Relaxed point defects in RbAuSnSe3 (P4cc)

Each is one defect in a periodic cell, named by the atoms that it adds and removes. Nearby atoms may have rearranged, and its site needn't be the most stable one. Unless it was free, the lattice is the bulk crystal's, which may come from another functional.

One Se vacancy (Au16Rb16Se47Sn16, charge +2), relaxed in r2SCAN+rVV10:
95
Lattice="8.4687 8.4687 0 -8.4687 8.4687 0 0 0 19.9751" pbc="T T T"
Rb 0.032 8.675 0.016
Sn -4.152 8.429 0.311
Sn 4.23 8.469 0.302
Sn -0.041 12.782 0.308
Rb 4.135 12.609 1.033
Rb 4.146 4.22 1.076
Se -1.447 5.862 2.02
Se -5.619 7.176 2.043
Se 5.696 9.734 2.045
Se 2.787 7.25 2.092
Se -2.755 9.711 2.075
Se 1.2 11.34 2.084
Se -1.294 14.219 2.072
Sn -4.167 8.398 3.806
Sn 4.264 8.498 3.845
Sn -0.046 12.788 3.861
Rb 0.047 0.081 4.027
Rb 0.007 8.651 4.016
Sn -0.753 4.974 4.374
Se -1.641 2.772 5.208
Se 1.456 5.86 5.188
Se -2.78 6.723 5.247
Se 5.761 6.97 5.204
Se -5.565 9.92 5.232
Se 2.789 10.054 5.181
Se -1.632 11.313 5.175
Se 1.552 14.214 5.212
Rb 4.207 4.286 6.864
Au -0.014 2.724 7.025
Au -5.618 8.3 7.046
Au 2.738 8.459 7.028
Au -0.051 11.164 7.031
Rb 4.13 12.589 7.017
Au -2.514 8.328 7.075
Au 5.811 8.553 7.054
Au -0.033 14.242 7.067
Au -0.01 5.842 7.159
Se 1.591 2.766 8.855
Se 2.829 6.879 8.891
Se -2.697 9.964 8.868
Se 1.526 11.194 8.9
Se -1.601 14.112 8.93
Se -1.592 5.62 9.006
Se -5.591 6.794 8.957
Se 5.712 10.057 8.972
Rb 0.061 16.874 10.009
Rb 0.059 8.408 10.132
Sn 0.028 4.154 10.308
Sn -4.133 8.396 10.285
Sn 4.272 8.432 10.298
Sn -0.019 12.654 10.289
Rb -4.208 12.657 10.91
Rb 4.244 12.64 11.062
Se -5.569 9.693 12.028
Se -1.233 2.73 12.077
Se 1.331 5.555 12.068
Se -2.746 7.125 12.076
Se 5.676 7.13 12.055
Se 2.846 9.693 12.075
Se -1.295 11.237 12.057
Se 1.278 14.048 12.062
Sn 0.042 4.15 13.837
Sn -4.165 8.43 13.821
Sn 4.275 8.409 13.833
Sn -0.027 12.654 13.837
Rb -8.399 8.406 13.932
Rb 0.044 8.412 13.903
Se 1.563 2.695 15.249
Se -1.498 5.668 15.17
Se -5.643 6.885 15.18
Se 2.769 6.901 15.215
Se 5.784 9.934 15.187
Se -2.678 9.979 15.183
Se 1.449 11.141 15.236
Se -1.537 14.183 15.18
Rb 4.176 12.577 16.726
Rb -4.2 12.682 16.803
Au -0.069 2.691 17.047
Au 0.147 5.823 16.972
Au -2.541 8.362 16.985
Au 2.722 8.523 17.034
Au 0.054 14.232 17.024
Au -5.632 8.418 17.064
Au 5.776 8.373 17.056
Au -0.143 11.171 17.082
Se -2.787 6.748 18.804
Se -1.685 2.84 18.87
Se 5.613 6.82 18.933
Se -5.548 10.012 18.909
Se 2.844 10.092 18.902
Se 1.615 14.128 18.901
Se 1.603 5.805 18.963
Se -1.693 11.372 18.963
Sn -0.691 5.017 19.645
Rb -0.012 0.025 19.817

One Se vacancy (Au16Rb16Se47Sn16, charge -2), relaxed in r2SCAN+rVV10:
95
Lattice="8.4687 8.4687 0 -8.4687 8.4687 0 0 0 19.9751" pbc="T T T"
Rb 0.035 8.47 0.04
Sn -4.222 8.498 0.286
Sn 4.236 8.467 0.26
Sn 0.008 12.73 0.256
Sn -0.04 4.261 0.38
Rb -4.224 4.261 0.974
Rb 4.203 4.264 0.98
Se 5.668 9.762 2.023
Se 1.276 11.302 2.029
Se -1.261 14.159 2.025
Se -5.66 7.236 2.057
Se 2.797 7.223 2.058
Se -2.82 9.775 2.075
Se 1.283 2.863 2.151
Se -1.281 5.724 2.159
Sn 4.256 8.497 3.818
Sn 0.008 12.739 3.803
Sn -0.014 4.276 3.919
Sn -4.234 8.485 3.856
Rb -0.007 0.026 3.97
Rb 0.016 8.511 4.022
Se 5.714 6.899 5.142
Se -1.581 11.281 5.126
Se 1.601 14.196 5.124
Se -1.548 2.748 5.232
Se -2.748 6.948 5.218
Se -5.727 10.005 5.227
Se 2.786 10.072 5.153
Se 1.502 5.768 5.29
Rb -4.214 4.243 6.925
Rb 4.212 4.232 6.89
Au 2.742 8.467 6.995
Au 5.771 8.459 7.023
Au -0.001 11.204 6.98
Au 0.028 14.257 6.987
Au 0.024 2.695 7.106
Au -0.092 5.741 7.147
Au -5.786 8.424 7.081
Au -2.699 8.514 7.078
Se 2.816 6.861 8.825
Se 1.562 11.25 8.847
Se 5.643 10.007 8.904
Se -1.539 14.163 8.85
Se 1.562 2.813 8.993
Se -1.629 5.567 9.03
Se -5.695 6.879 8.965
Se -2.797 10.067 8.952
Rb 0.038 8.399 9.99
Rb 8.42 8.503 10.113
Sn 0.014 12.706 10.241
Sn 4.22 8.403 10.32
Sn -4.22 8.451 10.312
Sn 0.012 4.221 10.503
Rb 4.186 4.267 10.952
Rb 4.29 12.563 11.08
Se 2.709 9.667 11.935
Se -2.78 7.144 12.04
Se 5.665 7.127 12
Se -1.277 11.297 12.014
Se 1.305 14.099 12.033
Se 1.311 5.707 12.071
Se -5.586 9.744 12.126
Se -1.226 2.775 12.204
Sn -4.132 8.409 13.845
Sn 0.01 12.688 13.8
Rb 0.058 8.429 13.891
Sn 4.176 8.411 13.967
Rb -8.38 8.546 13.984
Sn 0.256 4.057 14.202
Se -1.609 5.79 15.053
Se -1.511 14.206 15.149
Se -5.698 6.963 15.22
Se -2.688 10.013 15.169
Se 1.558 11.199 15.154
Se 2.536 6.664 15.267
Se 6.042 10.077 15.363
Au -0.732 3.006 16.594
Rb -4.171 4.231 16.8
Rb -4.276 12.632 16.782
Au -0.136 5.791 17.017
Au 2.645 8.331 17.04
Au -2.614 8.441 17.035
Au -5.716 8.578 17.038
Au -0.009 11.162 17.018
Au 0.065 14.238 17.003
Au 5.829 8.388 17.086
Se 2.821 10.024 18.821
Se 1.498 5.61 18.865
Se 5.624 6.788 18.926
Se -2.775 6.894 18.916
Se -5.665 10.122 18.923
Se -1.581 11.271 18.89
Se 1.624 14.155 18.883
Se -1.622 2.854 19.046
Rb -0.021 0.031 19.907

One Se vacancy (Au16Rb16Se47Sn16, charge +1, atomic moments summing to 0.7 μB), relaxed in r2SCAN+rVV10:
95
Lattice="8.4687 8.4687 0 -8.4687 8.4687 0 0 0 19.9751" pbc="T T T"
Rb 0.032 8.558 0.018
Sn -4.227 8.499 0.276
Sn 4.227 8.474 0.292
Sn -0.032 12.748 0.307
Rb 4.2 12.682 1.003
Rb 4.119 4.226 1.081
Se -1.275 5.69 2
Se -5.658 7.219 2.048
Se 5.673 9.755 2.047
Se 2.785 7.251 2.081
Se -2.794 9.74 2.068
Se 1.237 11.335 2.084
Se -1.301 14.176 2.071
Sn -4.203 8.441 3.808
Sn 4.243 8.507 3.838
Sn -0.036 12.764 3.858
Rb 0.014 0.072 4.002
Rb -0.006 8.586 3.984
Sn -0.733 4.935 4.391
Se 1.51 5.8 5.209
Se 5.731 6.959 5.185
Se -5.632 9.962 5.227
Se 2.76 10.049 5.19
Se -1.607 11.28 5.182
Se 1.525 14.224 5.218
Se -1.62 2.732 5.285
Se -2.802 6.806 5.254
Rb 4.226 4.269 6.872
Au 2.733 8.463 7.043
Au 5.8 8.531 7.044
Au -0.034 11.165 7.041
Rb 4.137 12.622 6.977
Au 0.025 2.681 7.077
Au -5.676 8.353 7.056
Au -2.597 8.402 7.087
Au -0.053 14.244 7.075
Au 0.033 5.813 7.164
Se 1.629 2.765 8.907
Se -5.611 6.817 8.948
Se 2.834 6.872 8.897
Se -2.728 10.001 8.916
Se 1.545 11.206 8.908
Se -1.584 5.62 8.987
Se 5.71 10.046 8.957
Se -1.606 14.109 8.951
Rb 0.046 16.881 10.019
Rb 0.046 8.414 10.105
Sn 0.029 4.163 10.306
Sn -4.167 8.414 10.3
Sn 4.274 8.432 10.295
Sn -0.009 12.657 10.297
Rb 4.248 12.644 11.021
Rb -4.211 12.659 10.957
Se -5.606 9.697 12.043
Se -1.24 2.745 12.074
Se 1.316 5.588 12.058
Se -2.777 7.138 12.09
Se 5.681 7.136 12.055
Se 2.845 9.694 12.068
Se -1.277 11.236 12.064
Se 1.287 14.053 12.072
Sn 0.05 4.165 13.831
Sn -4.197 8.444 13.841
Sn 4.271 8.412 13.833
Sn -0.015 12.656 13.849
Rb -8.418 8.417 13.946
Rb 0.036 8.425 13.93
Se 1.627 2.706 15.166
Se -1.462 5.674 15.198
Se -5.676 6.928 15.231
Se 2.772 6.897 15.211
Se 5.77 9.937 15.187
Se -2.701 10.013 15.154
Se 1.484 11.155 15.237
Se -1.541 14.18 15.177
Rb 4.218 12.62 16.771
Rb -4.183 12.685 16.824
Au 0.258 5.803 16.936
Au -0.003 2.596 16.968
Au -2.634 8.422 16.986
Au 2.722 8.52 17.034
Au 0.038 14.229 17.03
Au 5.784 8.371 17.058
Au -5.73 8.528 17.069
Au -0.113 11.154 17.079
Se -1.641 2.68 18.77
Se -2.822 6.854 18.838
Se 1.759 5.708 18.895
Se 5.635 6.828 18.942
Se -5.67 10.116 18.931
Se 2.823 10.091 18.902
Se 1.603 14.118 18.901
Se -1.662 11.315 18.961
Sn -0.621 4.916 19.511
Rb -0.008 16.923 19.914

One Se vacancy (Au16Rb16Se47Sn16, charge -1, atomic moments summing to 0.7 μB), loosely relaxed in r2SCAN+rVV10:
95
Lattice="8.4687 8.4687 0 -8.4687 8.4687 0 0 0 19.9751" pbc="T T T"
Rb 8.456 8.473 0.001
Rb 0.018 8.472 0.053
Sn -0.018 4.243 0.278
Sn -4.238 8.507 0.299
Sn 4.223 8.451 0.276
Sn 0.018 12.718 0.287
Rb -4.207 4.231 0.92
Rb 4.21 4.257 0.994
Se 5.658 9.744 2.033
Se 1.27 2.843 2.078
Se -1.281 5.679 2.075
Se -5.644 7.21 2.063
Se 2.79 7.207 2.068
Se -2.826 9.772 2.081
Se 1.298 11.295 2.057
Se -1.256 14.136 2.059
Sn 4.244 8.48 3.831
Sn 0.02 12.717 3.834
Sn -0.014 4.257 3.852
Sn -4.229 8.471 3.86
Rb 0.004 0.011 3.967
Rb 0.01 8.488 4.003
Se -1.534 2.747 5.204
Se 1.509 5.736 5.234
Se -2.737 6.933 5.212
Se 5.716 6.904 5.157
Se -5.723 10.012 5.205
Se 2.772 10.023 5.195
Se -1.557 11.253 5.168
Se 1.583 14.191 5.172
Rb -4.201 4.236 6.898
Rb 4.206 4.229 6.882
Au 2.728 8.424 7.041
Au 5.777 8.469 7.028
Au 0.025 11.188 7.021
Au -0.002 14.256 7.023
Au 0.024 2.705 7.088
Au -0.056 5.735 7.113
Au -5.78 8.44 7.065
Au -2.692 8.508 7.07
Se -5.687 6.891 8.947
Se 2.814 6.852 8.906
Se 5.673 10.019 8.908
Se -2.792 10.073 8.939
Se 1.584 11.258 8.894
Se -1.568 14.151 8.89
Se 1.554 2.804 8.99
Se -1.587 5.608 9.009
Rb 0.033 8.422 10.03
Rb 8.449 8.481 10.105
Sn 4.251 8.427 10.313
Sn -4.228 8.473 10.3
Sn 0.013 12.713 10.266
Sn -0.013 4.197 10.467
Rb 4.201 4.257 10.962
Rb 4.246 12.634 10.994
Se -2.791 7.168 12.029
Se 2.778 9.696 11.997
Se -1.271 11.302 12.039
Se 1.294 14.126 12.05
Se 5.677 7.16 12.05
Se -5.605 9.752 12.122
Se -1.309 2.764 12.164
Se 1.284 5.588 12.17
Sn -4.147 8.421 13.842
Sn 0.01 12.711 13.822
Rb 0.058 8.452 13.917
Sn 4.231 8.452 13.912
Rb 0.086 0.108 14.039
Sn 0.051 4.05 14.143
Se -1.664 5.834 15.06
Se 2.672 6.788 15.219
Se -5.71 6.972 15.214
Se -2.702 10.025 15.164
Se 1.556 11.221 15.171
Se -1.515 14.221 15.173
Se 5.9 10.029 15.346
Au -0.505 2.918 16.516
Rb -4.206 4.251 16.821
Rb -4.277 12.634 16.792
Au -0.143 5.837 16.99
Au 2.681 8.401 17.039
Au -2.647 8.469 17.042
Au -5.745 8.597 17.025
Au -0.018 11.173 17.032
Au 0.058 14.249 17.031
Au 5.796 8.367 17.107
Se 1.515 5.653 18.81
Se -1.53 2.789 18.858
Se -2.801 6.913 18.915
Se 2.805 10.033 18.865
Se -5.687 10.119 18.925
Se -1.58 11.276 18.911
Se 1.619 14.155 18.906
Se 5.632 6.784 18.951

One Au vacancy (Au15Rb16Se48Sn16, charge -1), relaxed in r2SCAN+rVV10:
95
Lattice="8.4687 8.4687 0 -8.4687 8.4687 0 0 0 19.9751" pbc="T T T"
Rb 0.011 8.46 0.038
Rb -0.003 0.013 0.062
Sn -0.006 4.24 0.328
Sn -4.229 8.472 0.308
Sn 4.248 8.472 0.302
Sn -0.007 12.706 0.311
Rb -4.221 4.248 1.027
Rb 4.195 4.234 1.035
Se 1.236 2.803 2.085
Se -1.258 5.683 2.065
Se -5.668 7.214 2.079
Se 2.821 7.21 2.077
Se -2.811 9.751 2.08
Se 5.657 9.752 2.071
Se 1.267 11.279 2.074
Se -1.282 14.124 2.082
Sn -0.128 4.152 3.906
Sn -4.24 8.479 3.864
Sn 4.238 8.508 3.855
Sn -0.004 12.699 3.857
Rb 0.016 8.417 3.994
Rb -0.026 0.051 4.06
Se -1.674 2.745 5.183
Se 1.506 5.614 5.174
Se -2.748 6.929 5.197
Se 5.687 6.922 5.194
Se -5.714 10.026 5.213
Se 2.718 10.012 5.217
Se -1.543 11.203 5.201
Se 1.541 14.192 5.197
Rb -4.213 4.253 6.868
Rb 4.204 4.252 6.866
Au -0.055 5.642 7.036
Au 5.741 8.504 7.049
Au -5.738 8.433 7.054
Au 2.676 8.414 7.054
Au -2.682 8.492 7.063
Au 0.038 11.162 7.058
Au -0.032 14.235 7.056
Se 1.685 2.828 8.891
Se -1.58 5.586 8.934
Se -5.639 6.874 8.933
Se 2.804 6.87 8.937
Se -2.77 10.072 8.921
Se 5.66 10.082 8.907
Se 1.599 11.264 8.935
Se -1.59 14.149 8.933
Rb 0.031 0.062 9.933
Rb -0.011 8.421 10.01
Sn 0.1 4.164 10.213
Sn -4.235 8.505 10.285
Sn 4.241 8.484 10.272
Sn 0.005 12.707 10.285
Rb -4.187 4.24 10.976
Rb 4.215 4.24 10.976
Se -1.235 2.806 12.035
Se 1.254 5.666 12.052
Se -2.819 7.208 12.056
Se 5.663 7.218 12.05
Se -5.655 9.757 12.065
Se 2.823 9.756 12.054
Se -1.264 11.286 12.061
Se 1.289 14.124 12.053
Sn 0.005 4.234 13.807
Sn -4.241 8.477 13.834
Sn 4.237 8.477 13.833
Sn 0.013 12.709 13.833
Rb 0.008 0.011 13.938
Rb -0.005 8.458 13.963
Se 1.543 2.756 15.189
Se -1.547 5.701 15.179
Se -5.715 6.918 15.189
Se 2.75 6.937 15.194
Se -2.746 10.018 15.187
Se 5.728 10.008 15.193
Se 1.542 11.214 15.192
Se -1.531 14.197 15.184
Rb -4.23 4.231 16.853
Rb 4.234 4.237 16.854
Au -0.042 2.696 17.039
Au 0.034 5.755 17.036
Au -2.697 8.439 17.038
Au 5.773 8.419 17.04
Au -5.769 8.5 17.042
Au 2.702 8.517 17.045
Au -0.039 11.171 17.048
Au 0.041 14.243 17.046
Se -1.601 2.813 18.915
Se 1.596 5.649 18.912
Se -2.799 6.879 18.909
Se 5.662 6.852 18.909
Se -5.663 10.063 18.914
Se 2.803 10.072 18.92
Se -1.601 11.271 18.924
Se 1.595 14.139 18.926

One Sn vacancy (Au16Rb16Se48Sn15, charge -4), relaxed in r2SCAN+rVV10:
95
Lattice="8.4687 8.4687 0 -8.4687 8.4687 0 0 0 19.9751" pbc="T T T"
Rb -0.025 0.104 0.107
Rb 0.004 8.368 0.114
Sn -4.246 8.472 0.228
Sn -0.006 12.707 0.351
Sn 4.225 8.468 0.535
Sn -0.002 4.235 0.653
Rb -4.114 4.238 1.069
Rb 4.107 4.237 1.067
Se 1.351 2.663 2.01
Se -1.351 5.797 2.023
Se -5.639 7.184 2.02
Se -2.849 9.757 2.021
Se 1.293 11.308 2.117
Se -1.304 14.103 2.119
Se 2.839 7.17 2.278
Se 5.611 9.766 2.277
Sn -4.246 8.472 3.817
Rb -0.022 0.145 3.906
Rb 0.012 8.324 3.918
Sn -0.004 12.705 3.889
Sn 4.228 8.464 4.168
Se 1.517 5.592 5.225
Se -2.743 6.948 5.179
Se -5.747 9.985 5.196
Se -1.531 11.168 5.205
Se 1.528 14.242 5.201
Se -1.506 2.873 5.252
Se 5.818 6.901 5.415
Se 2.646 10.022 5.431
Au 6.084 9.275 6.347
Au 2.378 7.645 6.365
Rb -4.165 4.233 6.81
Rb 4.163 4.234 6.812
Au 0.135 2.75 7.02
Au -0.103 5.722 7.015
Au -5.765 8.403 7.042
Au -2.711 8.523 7.031
Au 0.076 11.157 7.039
Au -0.071 14.251 7.041
Se -5.673 6.847 8.93
Se 2.892 6.847 8.888
Se -2.786 10.083 8.917
Se 5.587 10.088 8.873
Se 1.635 11.308 8.917
Se -1.629 14.1 8.921
Se 1.655 2.807 8.965
Se -1.631 5.668 8.955
Rb 0.087 8.429 9.848
Rb 8.394 8.514 9.848
Sn -4.227 8.468 10.239
Sn 4.241 8.473 10.219
Sn 0.009 4.238 10.261
Sn 0.004 12.704 10.263
Rb 4.217 4.287 10.933
Rb 4.269 12.653 10.927
Se -2.782 7.208 12.005
Se -5.669 9.728 12.008
Se -1.265 11.288 12.041
Se 1.274 14.111 12.046
Se -1.258 2.817 12.069
Se 1.272 5.656 12.072
Se 5.677 7.217 12.084
Se 2.806 9.727 12.083
Sn -4.226 8.466 13.772
Sn 4.239 8.469 13.844
Sn 0.001 12.7 13.839
Sn 0.005 4.237 13.863
Rb -8.455 8.464 13.972
Rb -0.004 8.471 13.964
Se -5.659 6.807 15.037
Se -2.796 10.123 15.043
Se 1.531 2.733 15.228
Se -1.527 5.738 15.224
Se 2.738 6.97 15.248
Se 5.736 9.969 15.249
Se 1.534 11.217 15.212
Se -1.54 14.182 15.204
Au -5.744 8.382 16.9
Au -2.724 8.555 16.911
Rb -4.19 4.196 16.951
Rb 4.188 4.273 16.951
Au -0.035 2.727 17.12
Au 0.036 5.753 17.118
Au 5.753 8.423 17.143
Au 2.711 8.517 17.142
Au -0.039 11.159 17.072
Au 0.03 14.248 17.067
Se -5.726 9.96 18.748
Se -2.766 6.976 18.757
Se 1.576 14.154 18.947
Se -1.588 2.887 18.992
Se 1.581 5.591 18.996
Se 5.635 6.896 19.043
Se 2.817 10.043 19.044
Se -1.589 11.257 18.95

One Sn vacancy (Au16Rb16Se48Sn15, charge -3, atomic moments summing to 0.7 μB), relaxed in r2SCAN+rVV10:
95
Lattice="8.4687 8.4687 0 -8.4687 8.4687 0 0 0 19.9751" pbc="T T T"
Rb -0.001 0.112 0.085
Rb -0.003 8.361 0.086
Sn -4.238 8.47 0.237
Sn -0.002 12.707 0.346
Sn 4.231 8.471 0.533
Sn -0.002 4.235 0.647
Rb 4.102 4.212 1.041
Rb -4.108 4.263 1.043
Se 1.332 2.67 2.038
Se -1.335 5.801 2.039
Se -5.638 7.181 2.023
Se -2.841 9.762 2.025
Se 1.309 11.312 2.115
Se -1.315 14.101 2.113
Se 2.862 7.154 2.295
Se 5.601 9.789 2.294
Sn -4.24 8.471 3.815
Rb 0.002 0.071 3.863
Rb -0.009 8.403 3.868
Sn -0.003 12.708 3.876
Sn 4.235 8.471 4.141
Se -1.386 2.903 5.069
Se 1.387 5.575 5.061
Se -2.722 6.959 5.181
Se -5.759 9.976 5.192
Se -1.538 11.19 5.203
Se 1.532 14.225 5.204
Se 5.839 7.119 5.553
Se 2.628 9.81 5.562
Au 2.214 7.421 6.533
Au 6.244 9.511 6.511
Rb -4.173 4.201 6.743
Rb 4.168 4.269 6.743
Au 0.18 2.796 6.918
Au -0.168 5.67 6.92
Au -5.761 8.395 7.038
Au -2.712 8.536 7.032
Au 0.062 11.163 7.044
Au -0.064 14.243 7.048
Se 1.637 2.834 8.921
Se -1.63 5.632 8.92
Se -5.66 6.835 8.92
Se -2.804 10.096 8.913
Se 5.591 10.137 8.946
Se 1.63 11.299 8.913
Se -1.631 14.102 8.918
Se 2.879 6.797 8.96
Rb 0.053 8.427 9.866
Rb 8.418 8.508 9.863
Sn -4.23 8.466 10.238
Sn 4.237 8.471 10.237
Sn 0.003 4.234 10.272
Sn 0.002 12.7 10.262
Rb 4.225 4.254 10.96
Rb 4.254 12.681 10.955
Se -2.783 7.213 12.006
Se -5.674 9.72 12.008
Se -1.258 11.284 12.041
Se 1.264 14.115 12.041
Se -1.26 2.818 12.069
Se 1.267 5.647 12.071
Se 5.673 7.209 12.066
Se 2.804 9.731 12.068
Sn -4.229 8.464 13.78
Sn 4.239 8.469 13.836
Sn 0.002 12.7 13.838
Sn 0.003 4.232 13.874
Rb -8.456 8.464 13.965
Rb -0.004 8.468 13.963
Se -5.669 6.823 15.058
Se -2.791 10.109 15.057
Se 1.523 2.727 15.24
Se -1.523 5.737 15.233
Se 2.738 6.979 15.248
Se 5.739 9.961 15.245
Se 1.543 11.216 15.201
Se -1.544 14.184 15.194
Rb 4.195 4.28 16.937
Au -5.743 8.401 16.919
Au -2.724 8.536 16.923
Rb 4.275 12.658 16.939
Au -0.049 2.722 17.126
Au 0.044 5.748 17.123
Au 5.751 8.426 17.149
Au 2.722 8.517 17.149
Au -0.026 11.16 17.065
Au 0.023 14.249 17.059
Se -2.777 6.956 18.77
Se -5.7 9.98 18.768
Se -1.575 11.255 18.946
Se 1.57 14.156 18.941
Se -1.595 2.887 19.006
Se 1.588 5.584 19.003
Se 5.65 6.906 19.059
Se 2.813 10.037 19.06

One interstitial Se atom (Au16Rb16Se49Sn16, charge -2), loosely relaxed in r2SCAN+rVV10:
97
Lattice="8.4687 8.4687 0 -8.4687 8.4687 0 0 0 19.9751" pbc="T T T"
Sn 0.039 12.719 0.232
Sn 0.122 4.211 0.346
Sn -4.214 8.495 0.282
Sn 4.241 8.459 0.319
Rb -4.188 4.294 0.895
Rb -4.131 12.702 1.205
Se -1.225 5.676 2.006
Se -5.704 7.212 1.98
Se 5.673 9.802 2.023
Se 1.368 11.328 1.978
Se -1.158 14.237 1.969
Se 2.847 7.24 2.148
Se -2.803 9.691 2.105
Se 1.313 2.868 2.224
Sn 0.172 12.852 3.737
Sn -4.276 8.382 3.837
Sn -0.075 4.318 3.902
Sn 4.271 8.596 3.868
Rb 0.061 0.123 3.982
Rb -0.059 8.538 3.984
Se -2.847 6.648 4.974
Se -1.394 11.423 5.049
Se -1.694 2.805 5.117
Se 5.82 7.072 5.162
Se 2.714 10.061 5.233
Se 1.633 14.342 5.173
Se 1.361 5.833 5.333
Se -5.606 9.929 5.299
Rb 4.275 4.464 6.624
Au -2.458 8.323 6.727
Au 0.254 11.348 6.889
Au -0.215 2.806 7.05
Rb 4.15 12.707 6.951
Au 0.03 14.331 7.03
Au -0.3 5.892 7.141
Au -5.665 8.26 7.111
Au 2.689 8.452 7.072
Au 5.792 8.573 7.081
Se -2.12 10.248 8.159
Se 1.298 3.006 8.934
Se 2.739 6.862 8.927
Se -4.324 10.685 8.918
Se 1.6 11.212 8.934
Se -1.586 14.176 8.866
Se -1.851 5.754 9.029
Se -5.726 6.693 8.972
Se 5.643 10.065 9.002
Rb -8.361 8.499 10.01
Rb -0.116 8.427 10.168
Sn -0.018 12.713 10.211
Sn -3.945 8.292 10.253
Sn 4.18 8.439 10.288
Sn -0.294 4.291 10.392
Rb 4.105 12.648 10.984
Rb 4.042 4.14 11.663
Se 5.65 7.189 12.036
Se -1.314 11.254 11.966
Se 1.07 5.697 12.112
Se -5.689 9.446 12.111
Se 2.769 9.684 12.092
Se 1.209 14.095 12.053
Se -1.423 2.83 12.226
Se -2.858 6.651 12.599
Sn 4.24 8.433 13.835
Sn -0.07 12.649 13.776
Sn -4.323 8.228 13.864
Sn -0.12 4.287 13.957
Rb -0.127 8.443 14.002
Rb 0.009 16.913 13.967
Se -2.918 9.989 15.119
Se -1.649 14.12 15.118
Se 1.53 2.771 15.154
Se 2.739 6.886 15.168
Se 5.726 9.956 15.22
Se 1.463 11.18 15.171
Se -5.867 6.922 15.435
Se -1.394 5.788 15.563
Rb 4.234 12.672 16.778
Rb -4.231 12.655 16.877
Au -2.752 8.473 17.009
Au 2.698 8.458 17.03
Au -0.096 11.13 17.042
Au -0.069 14.186 16.975
Au 0.03 2.695 17.067
Au 5.763 8.381 17.07
Au -5.851 8.618 17.17
Au 0.306 5.739 17.275
Se 1.581 14.132 18.785
Se 5.662 6.836 18.948
Se -2.794 6.9 18.881
Se 2.815 10.032 18.89
Se -1.509 2.807 18.959
Se -5.623 10.2 19.019
Se -1.614 11.253 18.953
Se 1.872 5.608 19.128
Rb 0.032 8.432 19.972
Rb -8.422 8.472 19.958

One interstitial Se atom (Au16Rb16Se49Sn16, charge -1, atomic moments summing to 0.7 μB), relaxed in r2SCAN+rVV10:
97
Lattice="8.4687 8.4687 0 -8.4687 8.4687 0 0 0 19.9751" pbc="T T T"
Rb 0.035 0.039 0.032
Rb 0.03 8.48 0.032
Sn 0.033 12.749 0.227
Sn 0.091 4.246 0.344
Sn -4.211 8.516 0.279
Sn 4.26 8.483 0.312
Rb -4.184 4.312 0.937
Rb -4.157 12.729 1.101
Se -1.234 5.704 2.022
Se -5.701 7.244 1.985
Se 1.363 11.349 1.966
Se -1.179 14.232 1.984
Se 2.858 7.233 2.11
Se -2.794 9.739 2.084
Se 5.661 9.792 2.06
Se 1.319 2.887 2.188
Sn 0.158 12.842 3.732
Sn -4.245 8.413 3.818
Sn -0.05 4.331 3.895
Sn 4.269 8.535 3.877
Rb 0.057 0.121 4.039
Rb -0.042 8.529 3.967
Se -2.857 6.645 4.952
Se -1.374 11.402 5.068
Se -1.638 2.818 5.156
Se 5.797 6.997 5.177
Se 2.728 10.028 5.22
Se 1.64 14.317 5.151
Se 1.401 5.824 5.335
Se -5.581 9.97 5.279
Au -2.423 8.264 6.73
Rb 4.269 4.373 6.769
Au 0.311 11.313 6.878
Rb 4.178 12.683 6.913
Au 0.04 14.293 7.015
Au -0.139 2.8 7.076
Au -0.268 5.91 7.133
Au -5.671 8.321 7.082
Au 2.676 8.424 7.068
Au 5.776 8.531 7.072
Se -1.999 10.18 8.144
Se -5.834 6.682 8.879
Se 2.742 6.849 8.938
Se 1.649 11.214 8.936
Se -1.575 14.126 8.856
Se 1.375 2.948 8.97
Se -1.819 5.765 9.026
Se 5.629 10.064 8.964
Se -4.082 10.565 9.201
Rb -0.002 0.008 9.994
Rb -0.059 8.426 10.188
Sn -0.014 12.668 10.212
Sn -4.214 8.179 10.322
Sn 4.176 8.445 10.277
Sn -0.244 4.277 10.358
Rb 4.139 12.666 11
Rb 4.05 4.1 11.962
Se 5.628 7.19 12.035
Se -1.286 11.221 11.982
Se 1.203 14.095 12.039
Se 1.071 5.688 12.118
Se -5.822 9.4 12.127
Se 2.77 9.7 12.082
Se -1.41 2.806 12.171
Se -2.805 6.932 12.399
Sn 4.224 8.45 13.83
Sn -0.039 12.636 13.774
Sn -0.132 4.247 13.918
Sn -4.339 8.307 13.898
Rb -0.042 16.882 14.041
Rb -0.088 8.456 14.085
Se -2.923 10.047 15.115
Se -1.652 14.077 15.101
Se 1.511 2.773 15.165
Se 2.746 6.894 15.179
Se 5.692 9.997 15.202
Se 1.514 11.201 15.175
Se -1.539 5.73 15.42
Se -5.821 6.877 15.39
Rb 4.211 4.231 16.9
Rb 4.22 12.649 16.878
Au 5.772 8.42 17.049
Au -2.751 8.519 17.003
Au 2.711 8.471 17.041
Au -0.056 11.15 17.035
Au -0.073 14.202 16.956
Au -0.006 2.704 17.07
Au -5.829 8.568 17.142
Au 0.134 5.755 17.174
Se 1.561 14.183 18.782
Se -2.777 6.938 18.867
Se 5.688 6.874 18.93
Se 2.818 10.05 18.898
Se -1.6 11.278 18.925
Se -1.534 2.825 18.968
Se 1.735 5.668 19.008
Se -5.641 10.177 18.971
